Relaxed point defects in Al3Te4Ga (P3m1)

Each is one defect in a periodic cell, named by the atoms that it adds and removes. Nearby atoms may have rearranged, and its site needn't be the most stable one. Unless it was free, the lattice is the bulk crystal's, which may come from another functional.

One interstitial Ga atom (Al48Ga17Te64, charge +2, atomic moments summing to 0.6 μB), relaxed in r2SCAN+rVV10:
129
Lattice="16.3006 0 0 8.1503 14.1167 0 0 0 17.2873" pbc="T T T"
Te 6.122 1.177 1.749
Te 10.187 1.175 1.749
Te 10.199 8.238 1.747
Te 2.056 1.19 1.844
Te 14.249 1.189 1.848
Te 4.077 4.713 1.754
Te 8.156 4.71 1.757
Te 12.232 4.715 1.75
Te 16.305 4.71 1.755
Te 6.11 8.234 1.752
Te 14.27 8.242 1.755
Te 18.343 8.24 1.761
Te 12.227 11.769 1.754
Te 16.304 11.77 1.758
Te 20.378 11.766 1.751
Te 8.154 11.74 1.855
Al 8.155 2.355 3.022
Al 6.116 5.884 3.023
Al 10.193 5.888 3.021
Al 14.269 5.89 3.025
Al 18.341 5.888 3.028
Al 12.232 9.416 3.025
Al 16.305 9.417 3.024
Al 20.379 9.415 3.028
Al 14.267 12.943 3.027
Al 18.342 12.94 3.027
Al 4.147 2.391 3.056
Al 12.16 2.394 3.053
Al 16.305 2.396 3.082
Al 8.155 9.328 3.061
Al 10.225 12.925 3.083
Al 22.38 12.92 3.08
Al 4.087 2.362 5.619
Al 8.152 2.352 5.59
Al 12.216 2.362 5.616
Al 16.304 2.368 5.637
Al 6.114 5.885 5.591
Al 10.191 5.884 5.59
Al 14.267 5.881 5.592
Al 18.34 5.881 5.595
Al 8.156 9.395 5.624
Al 12.225 9.419 5.593
Al 16.303 9.411 5.589
Al 20.381 9.416 5.595
Al 10.197 12.934 5.637
Al 14.26 12.944 5.594
Al 18.345 12.942 5.593
Al 22.407 12.933 5.635
Te 2.048 1.181 6.878
Te 6.12 1.176 6.871
Te 10.184 1.174 6.87
Te 14.256 1.183 6.874
Te 4.078 4.716 6.873
Te 8.152 4.706 6.855
Te 12.229 4.715 6.869
Te 16.303 4.722 6.882
Te 6.109 8.232 6.873
Te 10.202 8.23 6.873
Te 14.262 8.235 6.853
Te 18.344 8.235 6.855
Te 8.152 11.752 6.881
Te 12.237 11.76 6.883
Te 16.302 11.767 6.851
Te 20.369 11.759 6.882
Te 4.085 2.359 10.454
Te 8.149 2.356 10.481
Te 12.215 2.355 10.453
Te 16.3 2.355 10.474
Te 6.114 5.877 10.48
Te 10.184 5.877 10.485
Te 14.251 5.885 10.458
Te 18.346 5.889 10.459
Te 8.147 9.397 10.455
Te 12.222 9.401 10.467
Te 16.296 9.41 10.476
Te 20.373 9.4 10.465
Te 10.186 12.938 10.473
Te 14.267 12.944 10.466
Te 18.328 12.944 10.464
Te 22.411 12.938 10.47
Al 2.051 1.183 11.703
Al 6.11 1.176 11.726
Al 10.188 1.176 11.725
Al 14.249 1.181 11.704
Al 4.072 4.704 11.725
Al 8.148 4.703 11.744
Al 12.227 4.699 11.726
Al 16.3 4.723 11.699
Al 6.111 8.231 11.724
Al 10.184 8.233 11.727
Al 14.259 8.23 11.727
Al 18.336 8.234 11.726
Al 8.148 11.746 11.705
Al 12.234 11.757 11.704
Al 16.298 11.764 11.726
Al 20.365 11.757 11.702
Ga 2.067 1.197 14.175
Ga 6.108 1.175 14.205
Ga 10.181 1.175 14.204
Ga 14.226 1.196 14.177
Ga 4.069 4.706 14.205
Ga 8.145 4.701 14.222
Ga 12.22 4.701 14.206
Ga 16.298 4.816 14.177
Ga 6.106 8.23 14.204
Ga 10.182 8.23 14.206
Ga 14.256 8.229 14.209
Ga 18.333 8.234 14.206
Ga 8.148 11.72 14.177
Ga 12.319 11.708 14.181
Ga 20.281 11.712 14.179
Ga 16.298 11.762 14.205
Te 16.299 2.397 15.401
Te 10.223 12.92 15.398
Te 22.383 12.922 15.407
Te 8.147 2.344 15.478
Te 4.075 2.354 15.483
Te 12.218 2.351 15.486
Te 6.106 5.882 15.475
Te 10.19 5.88 15.476
Te 14.251 5.884 15.491
Te 18.342 5.89 15.489
Te 8.145 9.401 15.484
Te 12.222 9.398 15.489
Te 16.296 9.41 15.471
Te 20.371 9.402 15.486
Te 14.272 12.941 15.487
Te 18.326 12.942 15.487
Ga 8.15 14.115 17.181
